Relaxed point defects in AlMoO4 (Cmmm)

Each is one defect in a periodic cell, named by the atoms that it adds and removes. Nearby atoms may have rearranged, and its site needn't be the most stable one. Unless it was free, the lattice is the bulk crystal's, which may come from another functional.

One O vacancy (Al16Mo16O63, net moment 2 μB), relaxed in r2SCAN+U:
95
Lattice="6.2901 6.4386 5.9272 0 -12.8772 0 12.5803 0 0" pbc="T T T"
O 3.069 -11.526 0.021
O 0.055 -11.038 0
Al 3.152 -9.654 0.003
O 6.307 -8.327 0.012
O 12.573 -8.321 0.006
O 3.137 -7.785 0.006
Al 6.281 -6.439 0.037
Al 12.549 -6.439 0.014
O 3.137 -5.092 0.006
O 6.307 -4.551 0.012
O 12.573 -4.556 0.006
Al 3.152 -3.224 0.003
O 0.055 -1.84 0
O 3.069 -1.351 0.021
O 4.401 -9.687 1.482
Mo 6.31 -9.666 1.482
O 8.213 -9.677 1.482
O 10.697 -9.67 1.482
Mo 12.593 -9.675 1.482
O 1.902 -9.637 1.482
Mo 3.127 -6.439 1.482
O 5.04 -6.439 1.482
O 7.526 -6.439 1.482
Mo 9.423 -6.439 1.482
O 11.328 -6.439 1.482
O 13.808 -6.439 1.482
O 1.902 -3.24 1.482
O 4.401 -3.191 1.482
Mo 6.31 -3.211 1.482
O 8.213 -3.2 1.482
O 10.697 -3.207 1.482
Mo 12.593 -3.202 1.482
Mo 3.382 0 1.482
O 5.206 0 1.482
O 7.574 0 1.482
Mo 9.507 0 1.482
O 11.59 0 1.482
Al 6.281 -6.439 2.927
O 15.649 -1.351 2.942
O 15.649 1.351 2.942
Al 3.152 -9.654 2.961
O 6.307 -8.327 2.952
O 12.573 -8.321 2.958
O 9.431 -7.776 2.969
O 15.717 -7.785 2.957
Al 12.549 -6.439 2.95
O 9.431 -5.101 2.969
O 15.717 -5.092 2.957
O 6.307 -4.551 2.952
O 12.573 -4.556 2.958
Al 3.152 -3.224 2.961
Al 9.451 -3.221 2.97
O 6.323 -1.875 2.978
O 12.635 -1.84 2.964
O 9.492 -1.357 3.012
Al 6.379 0 2.968
O 9.492 1.357 3.012
O 12.635 1.84 2.964
O 6.323 1.875 2.978
Al 9.451 3.221 2.97
Al 12.398 0 3.137
O 5.022 -6.439 4.331
O 7.507 -6.439 4.433
O 13.802 -6.439 4.407
Mo 6.307 -3.219 4.446
O 8.202 -3.215 4.446
Mo 12.598 -3.22 4.444
O 14.492 -3.224 4.445
O 16.988 -3.206 4.433
O 5.026 0 4.427
Mo 9.387 0 4.438
Mo 15.711 0 4.417
Mo 6.307 3.219 4.446
O 8.202 3.215 4.446
Mo 12.598 3.22 4.444
O 14.492 3.224 4.445
O 16.988 3.206 4.433
Mo 9.421 -6.439 4.474
O 11.317 -6.439 4.464
Mo 15.677 -6.439 4.453
O 10.698 -3.232 4.458
O 7.512 0 4.484
O 13.797 0 4.458
O 10.698 3.232 4.458
O 11.312 0 4.56
Al 6.108 -6.439 5.753
Al 12.669 -6.439 5.923
O 15.782 -5.081 5.879
O 12.613 -4.564 5.913
Al 15.741 -3.218 5.92
O 15.721 -1.337 5.922
O 15.721 1.337 5.922
Al 15.741 3.218 5.92
O 12.613 4.564 5.913
O 15.782 5.081 5.879

One Al vacancy (Al15Mo16O64, net moment 1 μB), relaxed in r2SCAN+U:
95
Lattice="6.2901 6.4386 5.9272 0 -12.8772 0 12.5803 0 0" pbc="T T T"
O 3.146 -11.519 0.007
O 9.426 -11.522 0
O 6.276 -11.02 0.01
O 12.58 -10.913 0.046
Al 9.431 -9.658 0.015
Al 3.142 -9.64 0.001
O 6.279 -8.339 0.008
O 3.132 -7.788 0.003
Al 0.012 -6.439 0.003
Al 6.285 -6.439 0.003
Al 6.325 -0.001 0.011
O 12.584 -8.363 0.058
O 9.448 -7.742 0.07
O 9.446 -5.135 0.064
Mo 12.584 -9.821 1.423
Mo 6.28 -3.229 1.45
O 1.909 -9.702 1.489
O 4.393 -9.653 1.484
Mo 6.28 -9.733 1.485
O 8.177 -9.651 1.484
O 10.667 -9.699 1.491
Mo 3.128 -6.439 1.501
O 5.047 -6.444 1.455
O 7.529 -6.445 1.453
Mo 9.461 -6.443 1.519
O 11.361 -6.424 1.456
O 13.807 -6.426 1.456
O 1.885 -3.193 1.459
O 4.384 -3.21 1.479
O 8.186 -3.21 1.479
O 10.691 -3.199 1.461
Mo 3.094 -0.007 1.466
O 5.045 0.014 1.517
O 7.532 0.012 1.508
Mo 9.504 -0.007 1.451
Mo 12.583 -3.288 1.553
O 11.25 -0.01 1.728
O 13.927 -0.01 1.745
O 9.483 -7.774 2.835
O 9.475 -5.093 2.835
O 12.584 -8.369 2.894
O 15.668 -7.794 2.936
Al 6.289 -6.402 2.907
O 15.671 -5.073 2.933
O 6.281 -4.528 2.935
Al 6.308 0.042 2.937
O 12.581 1.91 2.92
Al 15.721 -9.649 2.968
O 6.278 -8.356 3.011
Al 12.606 -6.482 2.981
O 12.586 -4.582 2.978
Al 9.43 -3.19 2.957
Al 15.722 -3.228 2.968
O 6.283 -1.853 2.953
O 12.58 -1.908 2.998
O 3.198 -1.37 2.997
O 9.383 -1.356 2.997
Al 12.576 -0.038 3.021
O 9.378 1.34 2.994
O 3.201 1.359 2.994
O 6.286 1.924 3.036
Al 9.429 3.181 2.958
O 4.961 -6.43 4.2
O 7.663 -6.433 4.165
O 11.312 -6.454 4.376
O 13.811 -6.454 4.424
O 10.671 -3.245 4.431
Mo 6.286 -3.146 4.379
Mo 9.415 -0.001 4.434
Mo 15.749 0.003 4.391
O 10.68 3.224 4.425
O 16.954 3.24 4.449
O 8.202 3.273 4.424
Mo 12.578 3.29 4.444
Mo 9.396 -6.433 4.518
Mo 15.792 -6.435 4.466
O 8.178 -3.255 4.453
Mo 12.578 -3.209 4.481
O 14.481 -3.209 4.46
O 16.977 -3.224 4.48
O 5.05 -0.013 4.498
O 7.51 -0.015 4.471
O 11.342 0.005 4.475
O 13.837 0.003 4.494
O 14.471 3.191 4.454
Mo 6.284 3.375 4.509
O 9.421 1.348 5.926
O 6.297 1.923 5.871
O 12.57 1.9 5.921
Al 9.432 3.2 5.912
Al 15.721 3.215 5.926
O 6.29 4.475 5.879
O 12.564 4.58 5.91
O 9.439 5.08 5.926
O 15.717 5.08 5.918

One Mo vacancy (Al16Mo15O64, net moment 2 μB), relaxed in r2SCAN+U:
95
Lattice="6.2901 6.4386 5.9272 0 -12.8772 0 12.5803 0 0" pbc="T T T"
O 9.435 -11.521 0
O 0.026 -11.004 0.012
O 6.264 -11.004 0.012
Al 3.145 -9.628 0.003
Al 9.435 -9.637 0.006
O 0.02 -8.322 0.002
O 6.271 -8.322 0.002
Al 6.311 -6.439 0.005
Al 12.56 -6.439 0.005
O 0.02 -4.556 0.002
O 6.271 -4.556 0.002
Al 3.145 -3.249 0.003
Al 9.435 -3.24 0.006
O 0.026 -1.874 0.012
O 6.264 -1.874 0.012
O 9.435 -1.356 0
O 9.435 -7.723 0.062
O 9.435 -5.155 0.062
O 1.913 -9.666 1.482
O 4.377 -9.666 1.482
Mo 6.287 -9.654 1.482
O 8.188 -9.651 1.482
O 10.683 -9.651 1.482
Mo 12.584 -9.654 1.482
Mo 3.145 -6.439 1.482
O 5.039 -6.439 1.482
O 7.508 -6.439 1.482
Mo 9.435 -6.439 1.482
O 11.362 -6.439 1.482
O 13.831 -6.439 1.482
O 1.913 -3.211 1.482
O 4.377 -3.211 1.482
Mo 6.287 -3.224 1.482
O 8.188 -3.226 1.482
O 10.683 -3.226 1.482
Mo 12.584 -3.224 1.482
O 5.112 0 1.482
O 7.56 0 1.482
Mo 9.435 0 1.482
O 11.31 0 1.482
O 13.758 0 1.482
O 9.435 -7.723 2.902
O 9.435 -5.155 2.902
Al 3.145 -9.628 2.96
Al 9.435 -9.637 2.958
O 6.271 -8.322 2.961
O 12.6 -8.322 2.961
O 15.725 -7.773 2.975
Al 6.311 -6.439 2.959
Al 12.56 -6.439 2.959
O 15.725 -5.104 2.975
O 6.271 -4.556 2.961
O 12.6 -4.556 2.961
Al 3.145 -3.249 2.96
Al 9.435 -3.24 2.958
O 6.264 -1.874 2.951
O 12.606 -1.874 2.951
O 9.435 -1.356 2.963
Al 6.286 0 2.97
Al 12.584 0 2.97
O 9.435 1.356 2.963
O 6.264 1.874 2.951
O 12.606 1.874 2.951
O 15.725 -1.378 3.099
O 15.725 1.378 3.099
Mo 15.725 0 4.168
O 7.548 -6.439 4.404
O 11.322 -6.439 4.404
Mo 6.29 -3.219 4.445
O 8.188 -3.215 4.426
O 10.682 -3.215 4.426
Mo 12.58 -3.219 4.445
O 7.526 0 4.441
Mo 9.435 0 4.421
O 11.345 0 4.441
Mo 6.29 3.219 4.445
O 8.188 3.215 4.426
O 10.682 3.215 4.426
Mo 12.58 3.219 4.445
O 5.054 -6.439 4.45
O 13.816 -6.439 4.45
Mo 15.725 -6.439 4.47
O 14.478 -3.224 4.465
O 16.972 -3.224 4.465
O 5.032 0 4.487
O 13.839 0 4.487
O 14.478 3.224 4.465
O 16.972 3.224 4.465
Mo 9.435 -6.439 4.723
O 9.435 -5.06 5.792
O 9.435 5.06 5.792
Al 6.294 -6.439 5.92
Al 12.576 -6.439 5.92
O 9.435 -1.335 5.916
O 9.435 1.335 5.916
